Relaxed structures from a DFT study of B substituting for Si at the (011) twin boundary in C54 TiSi2

They can include metastable forms and reference structures, such as a clean host or a free molecule. Learned potentials proposed many of the starting structures, and made any amorphous part.

A slab (1 B, 127 Si and 64 Ti atoms), relaxed in r2SCAN with the first 40 atoms held:
192
Lattice="9.5577 5.9227 0 -9.5577 5.9227 0 0 0 36.36" pbc="T T F"
Si 0.636 0.672 14.702
Si -5.349 3.63 14.705
Si -0.57 3.63 14.705
Si 4.209 3.63 14.705
Si -4.143 6.595 14.702
Si 0.636 6.595 14.702
Si 5.415 6.595 14.702
Si -0.57 9.553 14.705
Si -2.964 2.669 15.547
Si 1.815 2.669 15.547
Si -6.527 5.633 15.548
Si -1.748 5.633 15.548
Si 3.031 5.633 15.548
Si 7.81 5.633 15.548
Si -2.964 8.592 15.547
Si 1.815 8.592 15.547
Ti -0.604 1.732 16.701
Ti -4.108 4.691 16.7
Ti 0.671 4.692 16.7
Ti 5.45 4.691 16.7
Ti -5.383 7.656 16.701
Ti -0.604 7.655 16.701
Ti 4.175 7.655 16.701
Ti 0.671 10.614 16.7
Si -2.963 2.673 17.856
Si 1.816 2.673 17.856
Si -6.526 5.635 17.856
Si -1.747 5.635 17.856
Si 3.032 5.635 17.856
Si 7.811 5.635 17.856
Si -2.963 8.596 17.856
Si 1.816 8.596 17.856
Si 0.637 0.671 18.694
Si -5.348 3.632 18.695
Si -0.569 3.632 18.695
Si 4.21 3.632 18.695
Si -4.142 6.594 18.694
Si 0.637 6.594 18.694
Si 5.416 6.594 18.694
Si -0.569 9.555 18.695
Si 4.613 3.064 6.519
Si -5.09 3.217 6.465
Si 0.525 2.363 6.718
Si -0.588 10.7 6.671
Si -5.369 5.473 6.848
Si 0.35 8.41 6.759
Si 4.105 5.342 6.912
Si -0.57 5.12 6.965
B -8.887 6.305 6.989
Ti 1.826 4.291 7.712
Ti -6.715 7.326 7.7
Ti 2.952 7.388 7.719
Ti 1.864 10.284 7.688
Ti -1.556 1.184 7.786
Ti 6.567 4.335 7.799
Ti -2.986 4.393 7.767
Ti -1.757 7.296 7.784
Si 0.642 6.396 8.645
Si -0.58 3.367 8.671
Si 5.449 6.384 8.693
Si -5.323 3.39 8.799
Si 4.177 3.375 8.81
Si -4.146 6.377 8.759
Si -0.588 9.324 8.791
Si -8.826 6.32 8.976
Si -2.925 2.428 9.642
Si -6.49 5.362 9.735
Si -1.745 5.38 9.74
Si 3.037 5.391 9.691
Si -2.979 8.35 9.729
Si 1.825 8.354 9.743
Si 1.813 2.462 9.753
Si 7.816 5.35 9.795
Ti -0.587 1.503 10.729
Ti -4.131 4.46 10.707
Ti 0.625 4.474 10.707
Ti 5.416 4.477 10.704
Ti -5.353 7.409 10.738
Ti -0.564 7.405 10.714
Ti 4.223 7.41 10.69
Ti 0.641 10.35 10.767
Si -1.766 3.539 11.67
Si 3.021 3.545 11.683
Si -7.728 6.486 11.687
Si -2.955 6.508 11.67
Si 1.829 6.503 11.663
Si 6.597 6.515 11.674
Si -1.764 9.436 11.691
Si 3.033 9.447 11.682
Si 0.623 2.527 12.716
Si -5.326 5.476 12.726
Si -0.555 5.479 12.722
Si 4.225 5.487 12.714
Si -4.156 8.445 12.722
Si 0.624 8.43 12.727
Si 5.401 8.443 12.71
Si -0.567 11.395 12.736
Ti -1.747 1.594 13.67
Ti -2.966 4.554 13.671
Ti 1.813 4.556 13.67
Ti 6.59 4.555 13.673
Ti -6.523 7.519 13.669
Ti -1.748 7.51 13.674
Ti 3.034 7.516 13.671
Ti 1.811 10.476 13.667
Ti -1.745 1.595 19.729
Ti -2.966 4.558 19.727
Ti 1.813 4.555 19.728
Ti 6.591 4.555 19.727
Ti -6.522 7.517 19.729
Ti -1.745 7.518 19.728
Ti 3.034 7.52 19.732
Ti 1.812 10.479 19.73
Si 0.624 2.528 20.681
Si -5.332 5.487 20.681
Si -0.555 5.491 20.683
Si 4.224 5.489 20.682
Si -4.155 8.448 20.682
Si 0.62 8.45 20.682
Si 5.404 8.453 20.683
Si -0.559 11.411 20.679
Si -1.755 3.544 21.723
Si 3.024 3.538 21.727
Si -7.734 6.496 21.722
Si -2.954 6.501 21.725
Si 1.823 6.506 21.729
Si 6.597 6.496 21.721
Si -1.756 9.46 21.725
Si 3.022 9.469 21.73
Ti -0.566 1.495 22.672
Ti -4.156 4.467 22.687
Ti 0.632 4.466 22.68
Ti 5.408 4.451 22.679
Ti -5.341 7.417 22.683
Ti -0.561 7.418 22.685
Ti 4.213 7.421 22.671
Ti 0.627 10.38 22.671
Si -2.966 2.427 23.628
Si 1.827 2.419 23.639
Si -1.756 5.38 23.637
Si 3.026 5.377 23.634
Si 7.803 5.377 23.635
Si -2.954 8.335 23.639
Si 1.822 8.345 23.638
Si -6.548 5.388 23.652
Si 0.638 0.451 24.651
Si -5.356 3.432 24.664
Si -0.54 3.428 24.671
Si 4.226 3.421 24.686
Si -4.158 6.386 24.695
Si 0.636 6.378 24.677
Si 5.397 6.372 24.658
Si -0.553 9.346 24.677
Ti -1.744 1.415 25.598
Ti 1.837 4.331 25.644
Ti 6.602 4.36 25.648
Ti -6.519 7.313 25.646
Ti -1.74 7.324 25.633
Ti 3.015 7.343 25.643
Ti -2.954 4.356 25.655
Ti 1.836 10.3 25.704
Si 0.655 2.292 26.582
Si -0.557 5.297 26.648
Si 4.177 5.288 26.611
Si -4.119 8.245 26.644
Si 5.38 8.224 26.556
Si -0.57 11.242 26.59
Si 0.645 8.259 26.673
Si -5.347 5.32 26.761
Si -2.931 6.244 27.538
Si 1.778 6.243 27.52
Si 6.583 6.312 27.466
Si -1.655 3.313 27.556
Si 3.052 3.278 27.643
Si -1.725 9.25 27.643
Si -7.737 6.332 27.658
Si 3.07 9.258 27.691
Ti -3.951 4.088 28.528
Ti 0.679 4.153 28.535
Ti 4.115 7.157 28.537
Ti -0.604 1.298 28.571
Ti 5.445 4.344 28.571
Ti -0.588 7.18 28.64
Ti 0.554 10.264 28.592
Ti -5.245 7.224 28.693
Si 1.952 2.037 29.493
Si 1.696 8.252 29.484
Si 7.803 4.916 29.611
Si -2.901 8.332 29.567
Si 6.403 6.8 29.749
Si 2.019 5.996 29.848
Si -2.932 6.05 29.879

A slab (128 Si and 64 Ti atoms), relaxed in r2SCAN with the first 40 atoms held:
192
Lattice="9.5577 5.9227 0 -9.5577 5.9227 0 0 0 36.36" pbc="T T F"
Si 0.636 0.672 14.702
Si -5.349 3.63 14.705
Si -0.57 3.63 14.705
Si 4.209 3.63 14.705
Si -4.143 6.595 14.702
Si 0.636 6.595 14.702
Si 5.415 6.595 14.702
Si -0.57 9.553 14.705
Si -2.964 2.669 15.547
Si 1.815 2.669 15.547
Si -6.527 5.633 15.548
Si -1.748 5.633 15.548
Si 3.031 5.633 15.548
Si 7.81 5.633 15.548
Si -2.964 8.592 15.547
Si 1.815 8.592 15.547
Ti -0.604 1.732 16.701
Ti -4.108 4.691 16.7
Ti 0.671 4.692 16.7
Ti 5.45 4.691 16.7
Ti -5.383 7.656 16.701
Ti -0.604 7.655 16.701
Ti 4.175 7.655 16.701
Ti 0.671 10.614 16.7
Si -2.963 2.673 17.856
Si 1.816 2.673 17.856
Si -6.526 5.635 17.856
Si -1.747 5.635 17.856
Si 3.032 5.635 17.856
Si 7.811 5.635 17.856
Si -2.963 8.596 17.856
Si 1.816 8.596 17.856
Si 0.637 0.671 18.694
Si -5.348 3.632 18.695
Si -0.569 3.632 18.695
Si 4.21 3.632 18.695
Si -4.142 6.594 18.694
Si 0.637 6.594 18.694
Si 5.416 6.594 18.694
Si -0.569 9.555 18.695
Si -5.003 3.159 6.518
Si 4.556 3.158 6.516
Si 0.411 2.349 6.813
Si 0.425 8.249 6.822
Si -0.556 4.914 6.91
Si -5.441 5.417 6.883
Si 4.119 5.416 6.882
Si -0.555 10.851 6.911
Ti 1.874 4.263 7.728
Ti 1.87 10.188 7.727
Ti -1.738 1.322 7.77
Ti -3.001 4.367 7.801
Ti 6.559 4.368 7.799
Ti -1.735 7.239 7.771
Ti -6.612 7.4 7.751
Ti 2.948 7.399 7.75
Si 0.643 0.443 8.587
Si 0.647 6.362 8.582
Si -5.348 3.405 8.841
Si -0.597 3.369 8.778
Si 4.213 3.404 8.84
Si -4.148 6.371 8.75
Si 5.41 6.37 8.751
Si -0.595 9.294 8.767
Si -2.969 2.432 9.7
Si -6.524 5.391 9.71
Si 3.036 5.39 9.711
Si -2.967 8.355 9.698
Si 1.812 2.426 9.766
Si -1.75 5.38 9.753
Si 7.808 5.381 9.752
Si 1.812 8.349 9.764
Ti -0.557 1.473 10.697
Ti -4.136 4.47 10.729
Ti 0.634 4.465 10.724
Ti 5.423 4.469 10.73
Ti -5.349 7.41 10.726
Ti -0.556 7.395 10.694
Ti 4.209 7.411 10.726
Ti 0.633 10.387 10.723
Si -1.757 3.505 11.685
Si 3.018 3.534 11.684
Si -7.734 6.496 11.674
Si -2.947 6.506 11.674
Si 1.825 6.497 11.673
Si 6.61 6.506 11.674
Si -1.757 9.428 11.684
Si 3.017 9.457 11.683
Si 0.62 2.516 12.714
Si -5.335 5.482 12.725
Si -0.559 5.474 12.722
Si 4.223 5.482 12.725
Si -4.154 8.442 12.722
Si 0.62 8.439 12.713
Si 5.404 8.442 12.723
Si -0.558 11.397 12.722
Ti -1.745 1.589 13.674
Ti -2.964 4.553 13.669
Ti 1.811 4.555 13.67
Ti 6.593 4.552 13.669
Ti -6.525 7.518 13.668
Ti -1.746 7.512 13.674
Ti 3.033 7.518 13.668
Ti 1.811 10.477 13.671
Ti -1.745 1.594 19.727
Ti -2.966 4.558 19.727
Ti 1.812 4.555 19.727
Ti 6.591 4.557 19.727
Ti -6.524 7.519 19.73
Ti -1.745 7.518 19.728
Ti 3.034 7.519 19.732
Ti 1.812 10.479 19.729
Si 0.622 2.529 20.683
Si -5.333 5.49 20.682
Si -0.556 5.489 20.684
Si 4.225 5.488 20.68
Si -4.155 8.452 20.682
Si 0.622 8.451 20.683
Si 5.405 8.453 20.683
Si -0.558 11.412 20.681
Si -1.755 3.541 21.723
Si 3.023 3.54 21.727
Si -7.733 6.499 21.722
Si -2.957 6.501 21.724
Si 1.821 6.499 21.724
Si 6.598 6.496 21.719
Si -1.756 9.461 21.723
Si 3.022 9.467 21.726
Ti -0.563 1.498 22.682
Ti -4.153 4.464 22.683
Ti 0.631 4.463 22.682
Ti 5.406 4.454 22.679
Ti -5.339 7.421 22.679
Ti -0.563 7.417 22.681
Ti 4.214 7.422 22.672
Ti 0.628 10.386 22.674
Si -2.961 2.426 23.633
Si 1.83 2.419 23.639
Si -6.54 5.39 23.643
Si -1.759 5.378 23.637
Si 3.022 5.381 23.638
Si 7.801 5.38 23.634
Si -2.955 8.341 23.635
Si 1.818 8.348 23.634
Si 0.644 0.457 24.665
Si -5.347 3.441 24.669
Si -0.544 3.432 24.685
Si 4.219 3.429 24.684
Si -4.157 6.386 24.686
Si 0.634 6.381 24.671
Si 5.398 6.378 24.658
Si -0.558 9.35 24.671
Ti -1.73 1.405 25.601
Ti 1.827 4.334 25.649
Ti 6.598 4.361 25.648
Ti -1.75 7.333 25.63
Ti 3.017 7.35 25.636
Ti -2.958 4.35 25.656
Ti -6.52 7.327 25.653
Ti 1.834 10.27 25.663
Si -0.586 5.296 26.622
Si 4.172 5.3 26.606
Si 5.404 8.221 26.571
Si -0.556 11.222 26.59
Si 0.662 2.299 26.656
Si -5.333 5.311 26.711
Si -4.132 8.243 26.654
Si 0.64 8.249 26.652
Si -2.955 6.252 27.535
Si 1.786 6.258 27.528
Si 6.589 6.313 27.467
Si -1.67 3.268 27.579
Si 3.046 3.289 27.648
Si -7.714 6.257 27.564
Si -1.746 9.242 27.633
Si 3.076 9.239 27.654
Ti -3.975 4.128 28.526
Ti 4.145 7.15 28.542
Ti 0.58 4.276 28.559
Ti 5.422 4.359 28.57
Ti -0.605 7.175 28.618
Ti 0.557 10.225 28.615
Ti -0.573 1.183 28.654
Ti -5.329 7.189 28.66
Si 1.727 8.178 29.407
Si 1.704 2.327 29.502
Si -2.961 8.307 29.534
Si -1.785 10.636 29.69
Si 2.189 5.911 29.834
Si 6.457 6.689 29.767
Si -7.433 6 29.886
Si -2.783 6.019 29.873
